Relaxed crystal structures

Co2CrGe (Fm-3m), relaxed in PBE:
{"group": "Fm-3m", "cell": {"a": 5.737}, "sites": [["Co", "8c", 0.25, 0.25, 0.25], ["Cr", "4a", 0, 0, 0], ["Ge", "4b", 0.5, 0.5, 0.5]]}

Rh2CrGe (Fm-3m), relaxed in PBE:
{"group": "Fm-3m", "cell": {"a": 6.078}, "sites": [["Rh", "8c", 0.25, 0.25, 0.25], ["Cr", "4a", 0, 0, 0], ["Ge", "4b", 0.5, 0.5, 0.5]]}

CrCo5Ge2 (P4/mmm), relaxed in PBE:
{"group": "P4/mmm", "cell": {"a": 4.051, "c": 5.682}, "sites": [["Cr", "1a", 0, 0, 0], ["Co", "1d", 0.5, 0.5, 0.5], ["Ge", "1c", 0.5, 0.5, 0], ["Ge", "1b", 0, 0, 0.5], ["Co", "4i", 0, 0.5, 0.2528]]}

Cr2Co4GeTe (P4/mmm), relaxed in PBE:
{"group": "P4/mmm", "cell": {"a": 4.162, "c": 5.927}, "sites": [["Ge", "1a", 0, 0, 0], ["Te", "1d", 0.5, 0.5, 0.5], ["Cr", "1c", 0.5, 0.5, 0], ["Cr", "1b", 0, 0, 0.5], ["Co", "4i", 0, 0.5, 0.238]]}

CrPt6Ge (Fm-3m), relaxed in PBE:
{"group": "Fm-3m", "cell": {"a": 7.884}, "sites": [["Cr", "4a", 0, 0, 0], ["Ge", "4b", 0.5, 0.5, 0.5], ["Pt", "24d", 0, 0.25, 0.25]]}

CrPt6Ge (I-42m), relaxed in PBE:
{"group": "I-42m", "cell": {"a": 5.576, "c": 7.897}, "sites": [["Cr", "2a", 0, 0, 0], ["Ge", "2b", 0, 0, 0.5], ["Pt", "4c", 0, 0.5, 0], ["Pt", "8i", 0.2268, 0.2268, 0.2575]]}
